Relaxed surfaces of MnMoN (Pmn21)

Miller indices refer to the conventional cell with roughly a = 2.9 Å, b = 4.7 Å, c = 5.0 Å. A slab's termination, or an adsorbate's site, needn't be the most stable one. Unless it was free, the lattice is the bulk crystal's, which may come from another functional.

A (110) slab (20 Mn, 20 Mo and 20 N atoms), relaxed in r2SCAN with the first 20 atoms held:
60
Lattice="7.52 0 0 0.6504 7.489 0 0 0 25.5886" pbc="T T F"
Mo 1.846 0.52 10.938
Mn 4.497 1.796 10.868
Mo 5.932 4.264 10.938
Mn 1.062 5.541 10.868
Mn 6.628 0.302 12.205
Mo 0.637 2.857 12.197
Mn 3.193 4.046 12.205
Mo 4.722 6.601 12.197
N 0.983 0.933 12.828
N 4.827 1.01 12.759
N 5.068 4.677 12.828
N 1.393 4.755 12.759
Mn 5.592 2.797 13.321
Mn 2.157 6.542 13.321
Mo 2.941 1.521 13.392
Mo 7.026 5.266 13.392
Mo 5.166 0.113 14.651
Mn 0.202 1.303 14.658
Mo 1.731 3.858 14.651
Mn 4.287 5.047 14.658
Mn 1 2.186 7.413
Mn 5.086 5.931 7.413
Mo 6.007 0.905 7.569
Mo 2.572 4.65 7.569
N 2.874 2.693 7.785
N 6.676 2.841 7.76
N 6.959 6.438 7.785
N 3.241 6.585 7.76
Mn 3.336 0.847 8.342
Mn 7.421 4.592 8.342
Mo 4.815 3.3 8.46
Mo 1.381 7.045 8.46
Mo 7.012 1.87 9.751
Mn 2.115 3.052 9.752
Mo 3.577 5.615 9.751
Mn 6.2 6.797 9.752
N 4.005 3.66 10.344
N 7.808 3.741 10.311
N 8.09 7.405 10.344
N 4.373 7.485 10.311
N 5.943 1.97 15.228
N 2.508 5.715 15.228
N 2.093 1.945 15.288
N 6.178 5.69 15.288
Mn 2.571 0.042 15.736
Mn 6.656 3.787 15.736
Mo 4.049 2.545 15.851
Mo 0.614 6.29 15.851
Mo 6.328 1.134 17.104
Mo 2.893 4.879 17.104
Mn 1.327 2.351 17.187
Mn 5.412 6.096 17.187
N 3.174 2.965 17.82
N 7.259 6.71 17.82
N 7.095 2.915 17.861
N 3.66 6.66 17.861
Mo 5.163 3.408 18.041
Mo 1.728 7.152 18.041
Mn 3.598 1.026 18.075
Mn 7.684 4.771 18.075

A (111) slab (20 Mn, 20 Mo and 20 N atoms), relaxed in r2SCAN with the first 24 atoms held:
60
Lattice="5.8361 0 0 2.8205 10.7184 0 0 0 24.7322" pbc="T T F"
Mn 2.948 3.341 10.354
Mn 4.358 8.7 10.354
Mn 5.866 3.529 10.453
Mn 7.276 8.888 10.453
N 4.446 2.033 10.666
N 5.856 7.392 10.666
Mo 2.966 0.518 10.787
Mo 5.884 0.574 10.816
Mo 4.376 5.878 10.787
Mo 7.294 5.933 10.816
N 1.528 4.012 11.708
N 2.938 9.371 11.708
Mn 1.538 2.178 12.563
Mn 2.948 7.537 12.563
Mn 4.456 2.366 12.662
Mn 5.866 7.725 12.662
N 3.035 0.87 12.875
N 4.446 6.229 12.875
Mo 2.966 4.715 12.995
Mo 5.884 4.77 13.024
Mo 4.376 10.074 12.995
Mo 7.294 10.129 13.024
N 5.953 2.85 13.917
N 7.364 8.209 13.917
N 3.023 1.142 7.459
N 4.433 6.501 7.459
N 5.917 3.11 8.212
Mn 4.478 4.608 8.181
N 7.327 8.47 8.212
Mn 5.889 9.967 8.181
Mn 1.37 4.607 8.416
Mn 2.78 9.967 8.416
Mo 1.54 1.693 8.545
Mo 2.95 7.053 8.545
Mo 4.455 1.726 8.601
Mo 5.866 7.086 8.601
N 2.939 5.189 9.475
N 4.35 10.548 9.475
Mn 5.982 1.012 14.77
Mn 7.392 6.371 14.77
Mn 3.015 1.162 14.913
Mn 4.425 6.521 14.913
N 3.019 5.04 15.064
N 4.429 10.399 15.064
Mo 1.543 3.535 15.24
Mo 4.456 3.589 15.215
Mo 2.953 8.894 15.24
Mo 5.866 8.948 15.215
N 4.564 1.645 16.099
N 5.974 7.005 16.099
Mn 6.001 5.246 16.955
Mn 7.411 10.605 16.955
Mn 1.621 0.057 17.186
Mn 3.032 5.416 17.186
Mo 3.088 2.434 17.282
Mo 6.018 2.441 17.257
Mo 4.498 7.793 17.282
Mo 7.428 7.8 17.257
N 1.629 3.868 17.411
N 3.039 9.227 17.411

A (121) slab (16 Mn, 16 Mo and 16 N atoms, net moment 1.4 μB), relaxed in r2SCAN with the first 20 atoms held:
48
Lattice="5.8361 0 0 2.8205 6.8858 0 0 0 27.264" pbc="T T F"
N 1.528 2.209 11.003
N 5.856 5.744 11.1
Mn 1.538 0.198 11.224
Mn 4.456 0.344 11.378
Mo 2.966 2.461 12.448
Mo 5.884 2.504 12.493
N 5.953 0.399 12.722
N 4.446 3.934 12.819
Mn 2.948 5.274 12.943
Mn 5.866 5.42 13.097
Mo 1.556 0.652 14.167
Mo 4.474 0.695 14.212
N 7.364 5.475 14.441
N 3.035 2.125 14.538
Mn 1.538 3.464 14.662
Mn 4.456 3.61 14.816
Mo 2.966 5.728 15.886
Mo 5.884 5.771 15.931
N 5.953 3.665 16.16
N 1.625 0.315 16.257
Mo 1.576 1.013 7.418
N 5.97 2.502 7.369
Mo 4.271 1.301 7.514
N 4.361 5.957 7.584
Mn 4.53 3.969 7.784
Mn 7.302 3.835 8
Mo 2.909 6.112 9.039
Mo 5.832 6.059 9
N 2.955 4.034 9.281
N 4.504 0.653 9.364
Mn 2.987 2.048 9.569
Mn 5.901 2.147 9.597
Mo 4.382 4.277 10.735
Mo 7.307 4.309 10.8
Mn 5.951 1.644 16.401
Mn 3.006 1.754 16.515
Mo 7.396 3.889 17.618
Mo 4.472 3.984 17.616
N 4.47 1.876 17.82
N 2.978 5.384 17.978
Mn 7.377 6.774 18.125
Mn 4.32 6.765 18.404
Mo 2.993 1.966 19.217
Mo 5.957 2.277 19.172
N 3.1 0.084 19.587
Mn 6.072 5.037 19.664
N 1.629 3.486 19.794
Mn 3.27 4.62 19.955

A (112) slab (24 Mn, 24 Mo and 24 N atoms), relaxed in r2SCAN with the first 28 atoms held:
72
Lattice="7.52 0 0 -3.7925 10.4143 0 0 0 24.948" pbc="T T F"
Mo 6.042 0.065 10.601
Mo 4.146 5.272 10.601
Mn -0.636 4.005 10.819
Mn -2.532 9.212 10.819
Mo 0.826 1.638 11.46
Mo -1.07 6.845 11.46
N 5.009 3.629 11.622
N 3.113 8.836 11.622
N 1.165 3.72 11.672
N -0.731 8.927 11.672
Mn 3.391 0.558 11.78
Mn 1.495 5.765 11.78
Mo 3.051 3.295 12.365
Mo 1.155 8.502 12.365
Mn 5.79 2.028 12.583
Mn 3.894 7.235 12.583
Mo 5.355 4.868 13.224
Mo 3.459 10.075 13.224
N 0.07 1.743 13.436
N 3.915 1.652 13.386
N 2.019 6.859 13.386
N -1.826 6.95 13.436
Mn 0.4 3.788 13.544
Mn -1.496 8.995 13.544
Mo 1.957 1.318 14.129
Mo 0.061 6.525 14.129
Mn 4.695 0.051 14.347
Mn 2.799 5.258 14.347
Mn 3.43 2.838 7.543
Mn 1.534 8.045 7.543
N 5.455 2.494 7.863
N 3.559 7.701 7.863
Mo 5.141 0.533 8.123
N 1.618 2.392 8.078
Mo 3.245 5.74 8.123
N -0.278 7.599 8.078
Mn 5.577 4.408 8.33
Mn 3.681 9.615 8.33
Mo -0.227 2.1 8.772
Mo -2.123 7.307 8.772
Mn 2.367 0.865 9.095
Mn 0.471 6.072 9.095
Mo 1.937 3.638 9.686
Mo 0.041 8.845 9.686
N 0.468 0.416 9.811
N -1.428 5.623 9.811
N 4.149 0.495 9.88
N 2.253 5.702 9.88
Mn 4.507 2.518 10.038
Mn 2.611 7.726 10.038
Mo 4.263 2.849 15.036
Mo 2.367 8.057 15.036
N 0.926 4.889 15.122
N -0.97 10.097 15.122
N 4.621 4.947 15.184
N 2.725 10.154 15.184
Mn 6.84 1.733 15.365
Mn 4.944 6.94 15.365
Mo -1.003 4.472 15.8
Mo -2.899 9.679 15.8
Mn 1.621 3.284 16.307
Mn -0.276 8.491 16.307
Mo 3.343 0.982 16.599
Mo 1.447 6.189 16.599
N -0.28 2.965 16.9
N -2.177 8.172 16.9
N 3.478 2.948 17.11
Mn 3.785 4.96 17.127
N 1.581 8.155 17.11
Mn 1.888 10.167 17.127
Mo 5.433 2.546 17.483
Mo 3.537 7.753 17.483
